Relaxed crystal structures

PrCuBi2 (P4/nmm), relaxed in r2SCAN:
{"group": "P4/nmm", "origin": 2, "cell": {"a": 4.535, "c": 10.21}, "sites": [["Pr", "2c", 0.25, 0.25, 0.2397], ["Cu", "2a", 0.75, 0.25, 0], ["Bi", "2b", 0.75, 0.25, 0.5], ["Bi", "2c", 0.25, 0.25, 0.8471]]}

LuCuSb2 (P4/nmm), relaxed in r2SCAN:
{"group": "P4/nmm", "origin": 2, "cell": {"a": 4.26, "c": 9.722}, "sites": [["Lu", "2c", 0.25, 0.25, 0.2533], ["Cu", "2a", 0.75, 0.25, 0], ["Sb", "2b", 0.75, 0.25, 0.5], ["Sb", "2c", 0.25, 0.25, 0.8381]]}

LuPdCuIn (P4/nmm), relaxed in r2SCAN:
{"group": "P4/nmm", "origin": 2, "cell": {"a": 4.634, "c": 6.682}, "sites": [["Lu", "2c", 0.25, 0.25, 0.2504], ["Cu", "2a", 0.75, 0.25, 0], ["Pd", "2b", 0.75, 0.25, 0.5], ["In", "2c", 0.25, 0.25, 0.7622]]}

CuAuCdZn (P4/nmm), relaxed in r2SCAN:
{"group": "P4/nmm", "origin": 2, "cell": {"a": 4.32, "c": 6.753}, "sites": [["Cu", "2c", 0.25, 0.25, 0.2156], ["Zn", "2a", 0.75, 0.25, 0], ["Cd", "2b", 0.75, 0.25, 0.5], ["Au", "2c", 0.25, 0.25, 0.78]]}

ScCuAuZn (P4/nmm), relaxed in r2SCAN:
{"group": "P4/nmm", "origin": 2, "cell": {"a": 4.537, "c": 6.283}, "sites": [["Cu", "2c", 0.25, 0.25, 0.2141], ["Zn", "2a", 0.75, 0.25, 0], ["Sc", "2b", 0.75, 0.25, 0.5], ["Au", "2c", 0.25, 0.25, 0.7625]]}

YScCuZn (P4/nmm), relaxed in r2SCAN:
{"group": "P4/nmm", "origin": 2, "cell": {"a": 4.795, "c": 6.829}, "sites": [["Cu", "2c", 0.25, 0.25, 0.212], ["Sc", "2a", 0.75, 0.25, 0], ["Y", "2b", 0.75, 0.25, 0.5], ["Zn", "2c", 0.25, 0.25, 0.7792]]}

LiYCuZn (P4/nmm), relaxed in r2SCAN:
{"group": "P4/nmm", "origin": 2, "cell": {"a": 4.742, "c": 6.384}, "sites": [["Cu", "2c", 0.25, 0.25, 0.2189], ["Li", "2a", 0.75, 0.25, 0], ["Y", "2b", 0.75, 0.25, 0.5], ["Zn", "2c", 0.25, 0.25, 0.8099]]}

PdCuAu2 (P4/nmm), relaxed in r2SCAN:
{"group": "P4/nmm", "origin": 2, "cell": {"a": 4.681, "c": 5.702}, "sites": [["Cu", "2c", 0.25, 0.25, 0.2452], ["Pd", "2a", 0.75, 0.25, 0], ["Au", "2b", 0.75, 0.25, 0.5], ["Au", "2c", 0.25, 0.25, 0.7575]]}

MgPdCuAu (P4/nmm), relaxed in r2SCAN:
{"group": "P4/nmm", "origin": 2, "cell": {"a": 4.583, "c": 5.728}, "sites": [["Cu", "2c", 0.25, 0.25, 0.2471], ["Pd", "2a", 0.75, 0.25, 0], ["Au", "2b", 0.75, 0.25, 0.5], ["Mg", "2c", 0.25, 0.25, 0.7625]]}

ScPdCuAu (P4/nmm), relaxed in r2SCAN:
{"group": "P4/nmm", "origin": 2, "cell": {"a": 4.778, "c": 5.627}, "sites": [["Pd", "2c", 0.25, 0.25, 0.2459], ["Cu", "2a", 0.75, 0.25, 0], ["Sc", "2b", 0.75, 0.25, 0.5], ["Au", "2c", 0.25, 0.25, 0.7696]]}

LiPdCuAu (P4/nmm), relaxed in r2SCAN:
{"group": "P4/nmm", "origin": 2, "cell": {"a": 4.335, "c": 5.848}, "sites": [["Pd", "2c", 0.25, 0.25, 0.2506], ["Cu", "2a", 0.75, 0.25, 0], ["Li", "2b", 0.75, 0.25, 0.5], ["Au", "2c", 0.25, 0.25, 0.7481]]}

LuScCuZn (P4/nmm), relaxed in PBEsol:
{"group": "P4/nmm", "origin": 2, "cell": {"a": 4.693, "c": 6.651}, "sites": [["Lu", "2c", 0.25, 0.25, 0.2414], ["Cu", "2a", 0.75, 0.25, 0], ["Zn", "2b", 0.75, 0.25, 0.5], ["Sc", "2c", 0.25, 0.25, 0.7594]]}

LiMgPdCu (P4/nmm), relaxed in PBEsol:
{"group": "P4/nmm", "origin": 2, "cell": {"a": 4.254, "c": 6.118}, "sites": [["Pd", "2c", 0.25, 0.25, 0.2306], ["Li", "2a", 0.75, 0.25, 0], ["Mg", "2b", 0.75, 0.25, 0.5], ["Cu", "2c", 0.25, 0.25, 0.7755]]}

LuScCuGa (P4/nmm), relaxed in PBEsol:
{"group": "P4/nmm", "origin": 2, "cell": {"a": 4.66, "c": 6.802}, "sites": [["Lu", "2c", 0.25, 0.25, 0.2389], ["Cu", "2a", 0.75, 0.25, 0], ["Ga", "2b", 0.75, 0.25, 0.5], ["Sc", "2c", 0.25, 0.25, 0.7618]]}

LuScRuCu (P4/nmm), relaxed in r2SCAN:
{"group": "P4/nmm", "origin": 2, "cell": {"a": 4.637, "c": 6.627}, "sites": [["Lu", "2c", 0.25, 0.25, 0.2535], ["Cu", "2a", 0.75, 0.25, 0], ["Ru", "2b", 0.75, 0.25, 0.5], ["Sc", "2c", 0.25, 0.25, 0.731]]}

ScHfCuZn (P4/nmm), relaxed in r2SCAN:
{"group": "P4/nmm", "origin": 2, "cell": {"a": 4.614, "c": 6.567}, "sites": [["Cu", "2c", 0.25, 0.25, 0.2605], ["Sc", "2a", 0.75, 0.25, 0], ["Hf", "2b", 0.75, 0.25, 0.5], ["Zn", "2c", 0.25, 0.25, 0.7477]]}

YScPdCu (P4/nmm), relaxed in r2SCAN:
{"group": "P4/nmm", "origin": 2, "cell": {"a": 4.775, "c": 6.764}, "sites": [["Cu", "2c", 0.25, 0.25, 0.2205], ["Sc", "2a", 0.75, 0.25, 0], ["Y", "2b", 0.75, 0.25, 0.5], ["Pd", "2c", 0.25, 0.25, 0.7778]]}

CaYPdCu (P4/nmm), relaxed in r2SCAN:
{"group": "P4/nmm", "origin": 2, "cell": {"a": 4.97, "c": 7.036}, "sites": [["Cu", "2c", 0.25, 0.25, 0.2731], ["Ca", "2a", 0.75, 0.25, 0], ["Y", "2b", 0.75, 0.25, 0.5], ["Pd", "2c", 0.25, 0.25, 0.7213]]}

YScPdCu (P4/nmm), relaxed in PBEsol:
{"group": "P4/nmm", "origin": 2, "cell": {"a": 4.722, "c": 6.708}, "sites": [["Cu", "2c", 0.25, 0.25, 0.2212], ["Sc", "2a", 0.75, 0.25, 0], ["Y", "2b", 0.75, 0.25, 0.5], ["Pd", "2c", 0.25, 0.25, 0.7763]]}

YScCuZn (P4/nmm), relaxed in PBEsol:
{"group": "P4/nmm", "origin": 2, "cell": {"a": 4.763, "c": 6.718}, "sites": [["Cu", "2c", 0.25, 0.25, 0.2151], ["Sc", "2a", 0.75, 0.25, 0], ["Y", "2b", 0.75, 0.25, 0.5], ["Zn", "2c", 0.25, 0.25, 0.7774]]}
